Relaxed point defects in MgIn3Ag3 (Ia-3d)

Each is one defect in a periodic cell, named by the atoms that it adds and removes. Nearby atoms may have rearranged, and its site needn't be the most stable one. Unless it was free, the lattice is the bulk crystal's, which may come from another functional.

One Mg vacancy (Ag24In24Mg7), relaxed in r2SCAN:
55
Lattice="6.6676 6.6676 -6.6676 6.6676 6.6676 6.6676 6.6676 -6.6676 6.6676" pbc="T T T"
In 6.719 6.548 -3.538
Mg 9.913 3.304 -3.273
In 9.802 6.67 -3.286
In 6.615 3.369 -3.225
Mg 9.995 9.956 -3.211
Ag 11.569 1.735 -1.549
Ag 11.65 8.249 -1.527
In 6.662 3.306 -0.129
In 12.91 10.48 -0.066
In 3.29 0.176 0.024
In 9.927 6.513 0.018
Mg 6.654 -0.044 0.093
Ag 13.335 0.058 0.077
In 3.335 3.165 0.058
In 9.95 3.51 0.079
In 13.344 3.271 0.187
Ag 11.777 8.351 1.534
Ag 8.356 1.675 1.632
Ag 4.853 -1.627 1.695
Ag 11.528 1.649 1.717
Ag 5.006 4.88 1.702
Ag 14.867 8.394 1.686
Ag 5.039 1.656 1.797
Ag 8.19 5.033 1.81
Ag 15.066 4.965 1.756
Ag 8.279 8.216 1.762
In 9.879 -0.25 3.123
In 13.278 3.342 3.255
In 10.169 6.665 3.333
Mg 10.111 9.938 3.278
In 6.814 -0.024 3.401
Mg 9.975 3.334 3.38
In 13.217 6.681 3.378
In 6.73 3.22 3.594
Ag 11.713 1.481 4.876
Ag 8.376 -1.828 5.008
Ag 5.005 -1.704 4.977
Ag 11.579 -1.629 5.009
Ag 14.878 1.651 5.041
Ag 14.946 5.026 5.024
Ag 8.388 5.041 5.058
Ag 11.649 4.994 5.108
Ag 15.078 8.187 5.143
In 9.957 3.094 6.571
Mg 6.704 -0.119 6.679
Mg 13.271 -0.046 6.707
In 9.926 0.091 6.677
In 16.98 6.289 6.709
In 13.214 3.252 6.82
In 16.504 3.404 6.828
Ag 8.396 4.851 8.239
In 13.237 3.294 9.877
In 10.099 0.036 9.973
In 13.115 -0.053 10.169
Ag 14.97 1.702 11.579

One Ag vacancy (Ag23In24Mg8), relaxed in r2SCAN:
55
Lattice="6.6676 6.6676 -6.6676 6.6676 6.6676 6.6676 6.6676 -6.6676 6.6676" pbc="T T T"
Ag 5.017 4.971 -4.924
In 6.823 6.676 -3.38
In 9.846 6.714 -3.342
In 6.718 3.339 -3.205
Ag 11.724 1.742 -1.588
Ag 11.652 8.257 -1.637
In 6.667 3.333 -0.141
Mg 6.675 -0.029 0.036
Mg 13.327 -0.006 0.023
In 3.376 0.191 -0.006
In 10.002 3.475 0.001
In 9.951 6.539 -0.005
Ag 11.595 1.618 1.646
Ag 8.335 1.707 1.626
Ag 4.945 4.922 1.592
Ag 11.668 8.396 1.605
Ag 4.924 -1.613 1.71
Ag 5.074 1.688 1.716
Ag 8.293 4.969 1.737
Ag 8.381 8.314 1.738
Ag 14.956 8.264 1.687
In 13.293 3.339 3.143
In 6.79 -3.18 3.269
Mg 3.342 3.311 3.34
In 10.163 6.635 3.304
Mg 9.982 -3.302 3.421
In 9.791 -0.102 3.373
In 6.878 -0.039 3.436
Mg 9.994 3.297 3.363
In 13.174 6.698 3.367
In 6.664 3.341 3.495
Ag 5.011 -1.654 4.937
Ag 11.745 1.624 4.947
Ag 14.927 4.969 4.922
Ag 11.658 -1.603 4.988
Ag 14.948 1.745 5.049
Ag 8.41 5.08 5.032
Ag 15.044 8.264 5.033
Ag 11.668 4.934 5.067
In 9.879 0.064 6.514
In 6.686 3.335 6.54
In 9.928 -3.396 6.571
Mg 6.687 -0.087 6.635
In 6.741 -3.237 6.73
Mg 13.336 0.005 6.707
In 10.041 3.14 6.695
In 16.651 3.462 6.667
In 16.673 6.506 6.66
In 13.296 3.307 6.861
Ag 8.389 4.953 8.256
Ag 8.414 -1.59 8.38
In 10.17 0.025 10.02
In 13.166 -0.018 9.976
Mg 10.001 3.294 9.996
Ag 14.923 1.622 11.591

One In vacancy (Ag24In23Mg8), relaxed in r2SCAN:
55
Lattice="6.6676 6.6676 -6.6676 6.6676 6.6676 6.6676 6.6676 -6.6676 6.6676" pbc="T T T"
Ag 6.716 6.715 -3.422
Mg 3.39 3.371 -3.3
In 9.624 6.668 -3.33
In 6.647 3.636 -3.036
Ag 11.614 1.7 -1.581
Mg 6.611 6.466 -0.269
In 6.592 3.3 -0.156
In 9.951 3.556 -0.068
In 3.307 0.137 0.043
In 3.459 3.225 -0.044
In 10.064 6.595 0.028
Mg 13.354 0.044 0.053
In 13.272 3.365 0.125
Ag 11.489 1.622 1.601
Ag 8.437 1.693 1.582
Ag 5.06 4.963 1.639
Ag 8.325 8.225 1.637
Ag 8.231 5.083 1.662
Ag 11.765 8.471 1.71
Ag 11.753 11.597 1.659
Ag 4.947 -1.526 1.758
Ag 5.043 1.597 1.79
Ag 14.935 8.345 1.761
In 13.383 3.213 3.098
Mg 3.332 -3.313 3.328
In 6.995 -0.025 3.289
Mg 3.326 3.312 3.325
Mg 9.997 3.364 3.296
In 10.158 6.698 3.336
In 13.201 6.664 3.35
In 6.747 3.297 3.446
In 10.124 -0.143 3.451
Ag 5.068 -1.562 4.878
Ag 4.971 1.528 4.851
Ag 11.766 1.737 4.946
Ag 14.904 4.933 4.924
Ag 15.048 8.309 4.95
Ag 8.327 -4.95 4.973
Ag 11.674 4.897 5.026
Ag 8.413 5.06 5.026
Ag 8.364 -1.753 5.085
Ag 14.884 1.709 5.093
In 6.683 3.269 6.448
In 10.119 0.089 6.632
In 16.704 3.392 6.611
Mg 6.698 0.036 6.658
In 10.024 3.176 6.719
In 16.637 6.441 6.651
Mg 13.345 6.675 6.659
In 13.325 3.382 6.881
Ag 8.26 4.912 8.25
Ag 8.401 -1.613 8.295
In 13.311 3.293 9.877
In 10.135 -0.028 10.008
In 13.19 -0.006 10.074
